Relaxed structures from a DFT study of one W atom on free-standing pristine monolayer 1H-MoS2, at 4% biaxial tension

They can include metastable forms and reference structures, such as a clean host or a free molecule. Learned potentials proposed many of the starting structures, and made any amorphous part.

A slab (Mo27S54W), relaxed in r2SCAN+rVV10:
82
Lattice="14.8468 8.5718 0 -14.8468 8.5718 0 0 0 17" pbc="T T F"
S 0.001 4.158 6.84
S 12.895 9.348 6.84
S -12.901 9.352 6.842
S -3.325 3.824 6.997
S 3.325 3.826 6.996
S -8.227 6.654 6.976
S -4.952 6.676 6.978
S -1.682 6.747 6.978
S 1.681 6.748 6.977
S 4.95 6.678 6.978
S 8.224 6.654 6.975
S -9.815 9.512 6.978
S -6.576 9.514 6.973
S -3.304 9.549 6.973
S 6.574 9.515 6.974
S 9.812 9.511 6.979
S -0.001 9.551 6.975
S 3.302 9.55 6.973
S -8.239 12.378 6.978
S -4.971 12.365 6.973
S -1.659 12.374 6.978
S 1.657 12.375 6.978
S 4.968 12.366 6.974
S 8.238 12.378 6.979
S -3.355 15.17 6.978
S -0.002 15.207 6.996
S 3.351 15.172 6.978
Mo -0.004 1.906 7.38
Mo -4.965 4.771 8.497
Mo 4.965 4.772 8.497
Mo -1.697 4.864 8.494
Mo 1.699 4.866 8.493
Mo -9.858 7.596 8.497
Mo -6.588 7.617 8.498
Mo 6.586 7.617 8.498
Mo 9.855 7.595 8.497
Mo -3.315 7.665 8.498
Mo -0.001 7.668 8.496
Mo 3.314 7.666 8.498
Mo -11.437 10.469 8.493
Mo -8.203 10.466 8.498
Mo -4.95 10.476 8.499
Mo -1.654 10.487 8.498
Mo 1.652 10.488 8.498
Mo 4.948 10.477 8.499
Mo 8.2 10.466 8.498
Mo 11.435 10.466 8.494
Mo -6.608 13.325 8.498
Mo -3.333 13.297 8.498
Mo -0.001 13.314 8.497
Mo 3.33 13.299 8.498
Mo 6.606 13.326 8.498
Mo -1.716 16.095 8.493
Mo 1.712 16.098 8.493
W -0.005 1.907 9.6
S -3.326 3.824 9.993
S 3.325 3.826 9.992
S -8.228 6.655 10.019
S -4.951 6.676 10.017
S -1.679 6.744 10.014
S 1.679 6.745 10.014
S 4.95 6.677 10.017
S 8.225 6.654 10.019
S -9.819 9.512 10.014
S -6.577 9.514 10.023
S -3.303 9.549 10.023
S -0.001 9.55 10.019
S 3.301 9.55 10.023
S 6.574 9.514 10.023
S 9.816 9.51 10.014
S -8.24 12.378 10.017
S -4.971 12.366 10.023
S -1.658 12.375 10.017
S 1.656 12.376 10.017
S 4.968 12.367 10.023
S 8.239 12.378 10.017
S -3.353 15.173 10.014
S -0.002 15.207 9.992
S 3.349 15.176 10.014
S 0 4.14 10.159
S -12.917 9.362 10.156
S 12.911 9.357 10.16

A slab (Mo27S54W, net moment 2 μB), relaxed in r2SCAN+rVV10:
82
Lattice="14.8468 8.5718 0 -14.8468 8.5718 0 0 0 17" pbc="T T F"
S 0.008 4.048 6.363
S 1.69 6.784 6.447
S -5.031 12.287 6.447
S -3.501 15.112 6.363
S -6.563 3.788 6.546
S 3.336 3.836 6.474
S -11.474 6.623 6.48
S -8.222 6.639 6.505
S -4.934 6.638 6.521
S -1.654 6.692 6.512
S 4.973 6.68 6.488
S 8.224 6.657 6.512
S -13.034 9.476 6.451
S -9.863 9.52 6.495
S -6.608 9.476 6.49
S -3.3 9.496 6.488
S 0.018 9.539 6.483
S 6.63 9.525 6.521
S 3.336 9.555 6.49
S -1.654 12.335 6.474
S -8.252 12.357 6.482
S 1.67 12.351 6.495
S 4.986 12.371 6.505
S 0.123 15.118 6.45
S -3.278 3.73 6.643
S 9.977 9.545 6.643
S -1.545 0.892 7.041
Mo 0.368 2.227 7.827
Mo -1.743 15.712 7.828
Mo 1.692 4.908 7.95
Mo -3.404 13.224 7.95
Mo -8.23 4.751 8.04
Mo -1.62 4.816 8.046
Mo 4.969 4.769 8
Mo -9.865 7.601 8.018
Mo -6.591 7.598 8.028
Mo -3.295 7.626 8.028
Mo 6.595 7.61 8.028
Mo 9.866 7.565 8.045
Mo 0.028 7.659 8.004
Mo 3.329 7.659 8.001
Mo -4.97 10.431 8.001
Mo -11.503 10.486 8.003
Mo -8.234 10.458 8.015
Mo -1.646 10.454 8
Mo 1.673 10.472 8.015
Mo 4.971 10.48 8.028
Mo -6.619 13.289 8.003
Mo 0.014 13.289 8.003
Mo 3.331 13.313 8.018
Mo 1.77 16.119 8.017
Mo -4.936 4.774 8.075
Mo 8.244 10.458 8.075
Mo -3.338 1.926 8.318
W -0.773 0.446 9.222
S 0.12 3.926 9.492
S 3.305 3.854 9.486
S -11.48 6.627 9.546
S 8.222 6.612 9.544
S -1.617 6.717 9.545
S 1.688 6.738 9.521
S 4.95 6.663 9.53
S -9.881 9.522 9.529
S -6.599 9.499 9.538
S -3.297 9.524 9.531
S 0.012 9.538 9.529
S 3.321 9.536 9.538
S -4.992 12.312 9.521
S -8.255 12.363 9.529
S -1.686 12.353 9.486
S 1.66 12.366 9.529
S -3.34 15.076 9.491
S -6.602 3.811 9.582
S -3.294 3.944 9.636
S -8.233 6.657 9.551
S -4.942 6.69 9.565
S -13.212 9.471 9.568
S 6.581 9.505 9.564
S 9.783 9.451 9.636
S 4.965 12.371 9.551
S 0.038 15.276 9.569
S 12.617 9.857 10.637

A slab (Mo27S54W), relaxed in r2SCAN+rVV10:
82
Lattice="14.8468 8.5718 0 -14.8468 8.5718 0 0 0 17" pbc="T T F"
S 1.329 0.768 6.842
S 3.277 4.144 6.842
S -9.618 9.338 6.841
S -3.33 3.794 6.975
S -0.047 3.813 6.996
S 6.602 3.812 6.996
S -8.216 6.588 6.976
S -4.947 6.642 6.973
S 11.504 6.642 6.973
S -1.672 6.666 6.976
S 1.597 6.735 6.977
S 4.959 6.734 6.977
S 8.228 6.665 6.976
S -6.535 9.5 6.976
S -3.297 9.503 6.971
S -0.025 9.538 6.971
S 3.278 9.539 6.973
S 6.581 9.538 6.97
S 9.853 9.503 6.97
S 13.092 9.5 6.977
S -4.961 12.366 6.976
S -1.691 12.354 6.971
S 1.621 12.364 6.976
S 4.936 12.364 6.976
S 8.247 12.354 6.97
S -0.074 15.161 6.977
S 3.278 15.199 6.996
Mo 3.28 1.892 7.382
Mo -0.134 1.885 8.494
Mo -4.963 4.742 8.495
Mo -1.688 4.76 8.495
Mo 8.243 4.76 8.495
Mo 1.579 4.853 8.494
Mo 4.976 4.852 8.494
Mo -9.855 7.515 8.493
Mo -6.579 7.584 8.494
Mo -3.309 7.605 8.495
Mo 9.865 7.605 8.495
Mo 13.135 7.584 8.495
Mo -0.036 7.654 8.496
Mo 3.278 7.655 8.495
Mo 6.592 7.653 8.495
Mo -8.157 10.456 8.493
Mo -4.923 10.455 8.496
Mo -1.671 10.465 8.496
Mo 1.625 10.476 8.495
Mo 4.931 10.476 8.495
Mo 8.227 10.465 8.495
Mo 11.479 10.455 8.495
Mo -3.329 13.314 8.495
Mo -0.053 13.287 8.496
Mo 3.278 13.304 8.495
Mo 6.61 13.287 8.495
Mo 1.564 16.087 8.494
W 3.279 1.892 9.602
S -3.33 3.795 10.014
S -0.05 3.814 9.993
S 6.604 3.814 9.992
S -8.216 6.591 10.013
S -4.948 6.642 10.016
S 11.504 6.642 10.016
S -1.673 6.665 10.015
S 1.599 6.733 10.013
S 4.957 6.733 10.013
S 8.229 6.665 10.014
S -6.537 9.499 10.013
S -3.297 9.503 10.02
S -0.024 9.538 10.021
S 3.278 9.539 10.017
S 6.58 9.538 10.02
S 9.853 9.502 10.02
S 13.094 9.499 10.013
S -4.961 12.367 10.014
S -1.691 12.355 10.02
S 1.621 12.364 10.015
S 4.935 12.364 10.014
S 8.247 12.354 10.02
S -0.074 15.163 10.013
S 3.278 15.196 9.992
S 1.343 0.777 10.159
S 3.278 4.127 10.159
S -9.632 9.347 10.159

A slab (Mo27S54W, net moment 2 μB), relaxed in r2SCAN+rVV10:
82
Lattice="14.8468 8.5718 0 -14.8468 8.5718 0 0 0 17" pbc="T T F"
S -0.001 4.157 6.841
S -12.899 9.352 6.841
S 12.896 9.351 6.843
S -3.326 3.824 6.996
S 3.324 3.825 6.996
S -8.226 6.654 6.972
S -4.952 6.677 6.975
S -1.683 6.746 6.975
S 1.681 6.746 6.976
S 4.95 6.677 6.977
S 8.224 6.654 6.976
S -9.814 9.513 6.976
S -6.576 9.515 6.971
S -3.305 9.55 6.97
S 3.303 9.549 6.97
S 6.575 9.514 6.972
S 9.812 9.511 6.978
S -0.001 9.55 6.971
S -8.24 12.378 6.978
S -4.971 12.366 6.972
S -1.66 12.375 6.975
S 1.657 12.375 6.973
S 4.969 12.366 6.969
S 8.238 12.377 6.976
S -3.354 15.172 6.978
S -0.002 15.209 6.994
S 3.351 15.172 6.974
Mo -0.002 1.906 7.383
Mo -4.966 4.772 8.495
Mo 4.964 4.772 8.496
Mo -1.699 4.865 8.493
Mo 1.697 4.865 8.493
Mo -9.858 7.596 8.493
Mo -6.589 7.617 8.495
Mo 6.586 7.617 8.497
Mo 9.856 7.596 8.497
Mo -3.315 7.665 8.495
Mo -0.001 7.667 8.493
Mo 3.313 7.665 8.496
Mo -11.436 10.468 8.493
Mo -8.202 10.467 8.496
Mo -4.95 10.477 8.496
Mo -1.654 10.488 8.494
Mo 1.652 10.488 8.493
Mo 4.948 10.477 8.495
Mo 8.2 10.467 8.497
Mo 11.434 10.468 8.494
Mo -6.608 13.325 8.498
Mo -3.333 13.298 8.496
Mo -0.001 13.314 8.493
Mo 3.331 13.298 8.493
Mo 6.605 13.326 8.494
Mo -1.715 16.097 8.494
Mo 1.712 16.098 8.491
W -0.002 1.906 9.603
S -3.328 3.826 9.992
S 3.325 3.825 9.993
S -8.228 6.654 10.015
S -4.952 6.677 10.014
S -1.68 6.745 10.012
S 1.677 6.746 10.012
S 4.949 6.677 10.016
S 8.225 6.654 10.019
S -9.818 9.51 10.012
S -6.576 9.514 10.021
S -3.303 9.55 10.02
S 6.573 9.515 10.021
S 9.815 9.511 10.014
S -0.001 9.55 10.015
S 3.301 9.551 10.019
S -8.24 12.378 10.016
S -4.97 12.366 10.022
S -1.657 12.375 10.014
S 1.657 12.375 10.012
S 4.968 12.367 10.019
S 8.238 12.379 10.014
S -3.352 15.174 10.014
S 0 15.206 9.991
S 3.351 15.174 10.01
S -0.001 4.141 10.158
S -12.914 9.359 10.157
S 12.911 9.359 10.159

A slab (Mo27S54W, net moment 2 μB), relaxed in r2SCAN+rVV10:
82
Lattice="14.8468 8.5718 0 -14.8468 8.5718 0 0 0 17" pbc="T T F"
S 11.31 6.531 6.711
S -1.692 1.231 6.9
S -3.347 3.922 6.905
S 1.659 6.65 6.928
S 4.949 6.601 6.941
S -8.258 6.685 6.928
S -4.986 6.736 6.892
S -1.67 6.72 6.898
S 8.215 6.654 6.918
S -0.002 9.5 6.895
S 3.34 9.458 6.891
S 6.602 9.48 6.907
S -6.656 9.558 6.941
S -3.336 9.55 6.907
S 9.873 9.581 6.9
S -1.614 12.333 6.899
S 1.723 12.285 6.904
S 4.984 12.338 6.898
S -4.977 12.361 6.918
S 8.225 12.393 6.895
S 0.22 15.063 6.899
S 3.269 3.727 7.01
S 6.569 3.793 6.971
S -0.015 3.875 6.959
S -9.985 9.54 7.009
S 3.348 15.194 6.958
S 1.536 0.887 7.16
Mo 13.188 7.613 7.729
Mo -4.998 4.844 8.407
Mo -1.683 4.864 8.441
Mo -0.008 7.628 8.424
Mo 3.318 7.589 8.44
Mo 6.593 7.59 8.445
Mo -6.616 7.651 8.441
Mo -3.325 7.662 8.42
Mo 9.882 7.665 8.389
Mo 1.696 10.393 8.406
Mo 4.972 10.433 8.419
Mo -4.978 10.487 8.445
Mo -1.658 10.459 8.42
Mo 8.228 10.479 8.42
Mo -3.268 13.3 8.388
Mo 3.37 13.255 8.44
Mo 6.602 13.323 8.424
Mo -3.403 2.057 8.453
Mo 4.931 4.732 8.498
Mo 1.64 4.786 8.479
Mo 8.247 4.762 8.457
Mo -9.882 7.6 8.478
Mo -8.284 10.477 8.498
Mo 0.08 13.169 8.453
Mo 3.223 1.861 8.569
Mo -0.135 2.103 8.614
Mo 1.753 15.976 8.613
S 11.886 6.864 9.639
W 14.049 8.111 9.84
S -6.608 3.821 9.934
S -3.398 3.974 9.941
S -4.973 6.721 9.945
S 8.29 6.685 9.943
S -3.315 9.541 9.95
S 0.005 9.511 9.933
S 3.333 9.477 9.945
S 6.604 9.503 9.95
S 9.868 9.548 9.937
S 1.743 12.215 9.941
S -1.644 12.345 9.937
S -4.913 12.41 9.942
S 3.263 3.799 10.03
S 6.606 3.814 10.004
S -0.029 4.013 10.028
S -8.22 6.65 9.964
S -1.68 6.744 9.953
S 1.648 6.701 9.964
S 4.951 6.65 9.983
S -9.926 9.499 10.03
S -6.612 9.535 9.983
S 4.999 12.318 9.953
S 3.46 15.113 10.027
S 1.401 0.809 10.131
S -1.817 1.572 10.289
S 0.454 14.784 10.289

A slab (Mo27S54W, net moment 2 μB), relaxed in r2SCAN+rVV10:
82
Lattice="14.8468 8.5718 0 -14.8468 8.5718 0 0 0 17" pbc="T T F"
S -0.001 4.054 6.361
S -11.34 6.546 6.365
S -1.682 6.791 6.446
S 5.037 12.294 6.447
S -3.328 3.841 6.473
S 6.571 3.794 6.547
S 4.942 6.644 6.522
S 8.229 6.644 6.506
S 11.481 6.627 6.481
S -8.218 6.664 6.513
S -4.965 6.686 6.488
S 1.662 6.697 6.512
S -6.622 9.53 6.522
S -0.011 9.545 6.483
S 3.307 9.502 6.489
S 6.615 9.482 6.49
S 9.87 9.525 6.493
S 13.041 9.478 6.451
S -3.328 9.561 6.491
S 1.662 12.341 6.475
S -4.978 12.377 6.506
S -1.663 12.357 6.497
S 8.259 12.363 6.482
S -0.116 15.123 6.451
S 3.286 3.736 6.643
S -9.969 9.551 6.643
S 1.552 0.899 7.042
Mo -0.362 2.233 7.826
Mo 1.749 15.72 7.829
Mo -1.684 4.914 7.949
Mo -4.962 4.775 7.999
Mo 1.627 4.821 8.045
Mo 8.238 4.756 8.041
Mo -9.859 7.572 8.047
Mo -6.587 7.616 8.028
Mo 3.302 7.632 8.028
Mo 6.599 7.604 8.028
Mo 9.873 7.607 8.018
Mo -3.321 7.665 8.001
Mo -0.021 7.664 8.004
Mo 4.977 10.437 8.002
Mo -4.963 10.485 8.029
Mo -1.665 10.478 8.016
Mo 1.654 10.46 8.001
Mo 8.241 10.463 8.014
Mo 11.51 10.49 8.002
Mo 3.411 13.23 7.951
Mo -3.324 13.319 8.02
Mo -0.006 13.295 8.005
Mo 6.626 13.295 8.003
Mo -1.762 16.123 8.018
Mo 4.943 4.779 8.076
Mo -8.236 10.464 8.076
Mo 3.346 1.932 8.318
W 0.778 0.454 9.224
S -3.296 3.86 9.484
S -0.113 3.93 9.491
S -8.214 6.618 9.545
S 11.486 6.632 9.547
S -4.942 6.668 9.53
S -1.68 6.744 9.521
S 1.624 6.722 9.545
S -3.313 9.542 9.539
S -0.004 9.543 9.53
S 3.304 9.53 9.531
S 6.607 9.505 9.538
S 9.888 9.528 9.528
S 5 12.318 9.522
S -1.652 12.371 9.531
S 1.694 12.359 9.488
S 8.263 12.369 9.528
S 3.346 15.083 9.492
S 6.609 3.817 9.583
S 3.302 3.95 9.637
S 4.95 6.697 9.565
S 8.24 6.664 9.551
S -9.775 9.458 9.638
S -6.573 9.51 9.565
S 13.217 9.476 9.568
S -4.957 12.377 9.553
S -0.03 15.282 9.571
S 2.235 1.294 10.639

A slab (Mo27S54W, net moment 2 μB), relaxed in r2SCAN+rVV10:
82
Lattice="14.8468 8.5718 0 -14.8468 8.5718 0 0 0 17" pbc="T T F"
S -11.267 6.539 6.904
S -1.603 6.943 6.907
S 9.692 9.379 6.912
S -3.508 15.104 6.912
S -3.144 3.732 7.04
S -6.514 3.771 6.986
S 3.282 3.781 6.994
S -0.017 4.032 6.98
S -8.099 6.605 6.972
S -4.856 6.635 6.983
S 4.896 6.641 6.982
S 8.125 6.576 6.97
S 1.662 6.768 6.977
S -13.011 9.371 6.969
S 12.973 9.375 6.956
S -9.794 9.458 6.977
S -6.548 9.475 6.974
S 6.547 9.476 6.976
S -3.278 9.601 6.977
S 3.299 9.568 6.974
S 0.037 9.659 6.972
S -8.282 12.319 6.982
S -5.001 12.331 6.975
S 5.043 12.333 6.976
S -1.626 12.449 6.987
S 1.685 12.454 6.985
S 0.034 15.391 7.04
W 0.051 0.383 8.5
Mo -1.307 2.689 8.5
Mo -8.148 4.714 8.5
Mo -4.863 4.734 8.5
Mo 4.924 4.728 8.5
Mo 1.692 4.876 8.5
Mo -1.564 5.211 8.5
Mo -12.746 7.435 8.5
Mo 12.836 7.42 8.5
Mo -9.727 7.529 8.5
Mo 9.743 7.511 8.5
Mo -6.497 7.577 8.5
Mo 6.53 7.57 8.5
Mo -3.253 7.713 8.5
Mo 3.291 7.675 8.5
Mo 0.024 7.788 8.5
Mo 11.206 10.229 8.5
Mo -11.42 10.425 8.5
Mo -8.193 10.413 8.5
Mo 8.194 10.411 8.5
Mo -4.948 10.465 8.5
Mo 4.957 10.457 8.5
Mo -1.624 10.561 8.5
Mo 1.681 10.561 8.5
Mo -6.659 13.269 8.5
Mo -3.37 13.29 8.5
Mo 3.424 13.299 8.5
Mo 0.033 13.403 8.5
S -3.144 3.732 9.96
S -6.514 3.771 10.014
S 3.282 3.781 10.005
S -0.017 4.032 10.019
S -8.099 6.605 10.028
S -4.856 6.635 10.016
S 4.896 6.641 10.018
S 8.125 6.576 10.029
S 1.662 6.768 10.022
S -13.012 9.371 10.03
S 12.973 9.375 10.043
S -9.794 9.458 10.022
S -6.549 9.475 10.025
S 6.547 9.476 10.024
S -3.278 9.601 10.022
S 3.299 9.567 10.025
S 0.037 9.659 10.028
S -8.282 12.319 10.018
S -5.001 12.331 10.025
S 5.043 12.333 10.024
S -1.626 12.449 10.013
S 1.685 12.454 10.015
S 0.034 15.391 9.959
S -11.267 6.539 10.096
S -1.603 6.943 10.093
S 9.692 9.379 10.088
S -3.508 15.104 10.087

A slab (Mo27S54W, net moment 2 μB), relaxed in r2SCAN+rVV10:
82
Lattice="14.8468 8.5718 0 -14.8468 8.5718 0 0 0 17" pbc="T T F"
S -1.849 1.068 6.704
S -6.638 3.834 6.697
S -0.008 3.827 6.749
S -3.365 3.881 6.698
S 4.91 6.634 6.745
S -8.24 6.688 6.744
S -4.957 6.727 6.705
S -1.659 6.707 6.718
S 8.21 6.657 6.718
S 11.529 6.667 6.748
S 3.267 9.497 6.738
S 6.544 9.503 6.705
S 9.804 9.547 6.698
S -6.59 9.568 6.738
S -3.289 9.576 6.745
S 4.937 12.366 6.744
S 3.269 3.749 6.83
S 6.581 3.816 6.763
S -11.513 6.648 6.845
S 1.629 6.626 6.773
S -9.919 9.53 6.823
S -0.013 9.538 6.764
S -4.923 12.421 6.773
S -1.611 12.439 6.83
S 1.635 12.399 6.823
S -13.255 9.455 7.106
S 0.031 15.325 7.106
Mo -3.451 1.993 8.24
Mo -8.242 4.76 8.244
Mo -4.998 4.819 8.216
Mo -1.699 4.811 8.229
Mo 6.566 7.609 8.242
Mo 9.831 7.639 8.229
Mo -6.579 7.654 8.245
Mo -3.305 7.654 8.242
Mo 4.93 10.445 8.245
Mo 8.175 10.492 8.216
Mo -0.333 1.928 8.282
Mo 1.626 4.745 8.324
Mo 4.933 4.759 8.296
Mo 8.238 4.781 8.267
Mo -9.833 7.599 8.318
Mo -0.02 7.621 8.267
Mo 3.279 7.602 8.269
Mo 13.01 7.896 8.282
Mo 1.655 10.445 8.287
Mo -8.217 10.489 8.287
Mo -4.942 10.504 8.269
Mo -1.654 10.493 8.297
Mo 3.351 13.29 8.318
Mo -3.296 13.365 8.324
Mo -11.486 10.475 8.422
Mo 0.033 13.283 8.422
Mo -12.984 7.497 8.627
S -6.614 3.82 9.746
S -3.384 3.909 9.742
S 9.769 9.549 9.741
S -0.102 3.827 9.786
S 6.611 3.828 9.799
S -8.164 6.651 9.785
S -4.951 6.702 9.755
S -1.682 6.687 9.769
S 1.624 6.672 9.8
S 4.937 6.673 9.788
S 8.215 6.686 9.769
S 11.481 6.747 9.786
S -9.765 9.516 9.85
S -6.565 9.541 9.787
S -3.309 9.533 9.788
S -0.009 9.506 9.8
S 3.303 9.489 9.787
S 6.568 9.511 9.755
S 1.725 12.273 9.85
S 5.006 12.318 9.785
S -4.966 12.403 9.8
S 3.304 3.852 9.861
S -11.288 6.518 9.933
S -1.683 12.358 9.861
S -1.964 1.134 9.963
W -14.774 8.531 10.169
S -12.717 9.447 10.303
S 0.309 14.863 10.303

A slab (Mo27S54W, net moment 2 μB), relaxed in r2SCAN+rVV10:
82
Lattice="14.8468 8.5718 0 -14.8468 8.5718 0 0 0 17" pbc="T T F"
S 0.001 4.071 6.708
S -3.36 3.791 6.9
S 3.361 3.79 6.897
S -8.192 6.647 6.901
S 8.195 6.647 6.898
S -4.908 6.674 6.907
S -1.654 6.69 6.916
S 1.655 6.691 6.914
S 4.911 6.674 6.904
S -12.934 9.41 6.902
S 12.936 9.411 6.901
S -9.776 9.497 6.906
S -6.519 9.511 6.892
S -3.241 9.547 6.94
S 3.243 9.548 6.938
S 6.522 9.512 6.891
S 9.779 9.498 6.906
S -8.225 12.384 6.894
S -4.927 12.371 6.929
S 4.93 12.372 6.929
S 8.228 12.385 6.896
S -11.482 6.637 6.961
S 11.485 6.637 6.96
S 0.001 9.548 6.968
S -1.591 12.439 7.01
S 1.594 12.44 7.011
S 0.001 15.36 7.163
Mo 0.001 1.906 7.732
Mo -1.694 4.742 8.387
Mo 1.697 4.742 8.385
Mo -8.236 4.754 8.426
Mo -4.96 4.767 8.421
Mo 4.962 4.767 8.418
Mo -9.792 7.586 8.443
Mo -6.548 7.61 8.421
Mo -3.275 7.628 8.444
Mo 3.277 7.628 8.441
Mo 6.55 7.61 8.418
Mo 9.795 7.587 8.442
Mo -8.151 10.467 8.407
Mo -4.912 10.465 8.441
Mo 4.914 10.464 8.44
Mo 8.154 10.468 8.407
Mo -6.608 13.326 8.424
Mo 0.001 7.609 8.452
Mo -11.362 10.479 8.454
Mo -1.631 10.496 8.496
Mo 1.633 10.496 8.496
Mo 11.365 10.479 8.455
Mo -3.323 13.32 8.48
Mo 3.326 13.319 8.48
Mo -12.957 7.626 8.617
Mo 12.96 7.628 8.617
Mo 0.001 13.411 8.571
S 0.002 3.41 9.638
W 0.001 0.91 9.842
S -3.333 3.814 9.937
S 3.335 3.814 9.935
S -1.641 6.611 9.94
S 1.645 6.611 9.938
S 4.927 6.662 9.947
S -9.705 9.517 9.943
S -6.539 9.508 9.946
S 6.541 9.506 9.944
S 9.707 9.516 9.942
S -8.233 12.374 9.933
S 8.235 12.373 9.935
S -11.356 6.579 10.031
S -8.165 6.644 9.955
S 8.167 6.644 9.953
S 11.358 6.579 10.029
S -4.924 6.662 9.95
S -3.282 9.519 9.982
S 0.001 9.504 10.002
S 3.284 9.518 9.98
S -4.978 12.355 9.965
S -1.657 12.406 10.031
S 1.659 12.406 10.03
S 4.98 12.353 9.965
S 0.002 15.515 10.135
S -12.575 9.349 10.29
S 12.577 9.349 10.292
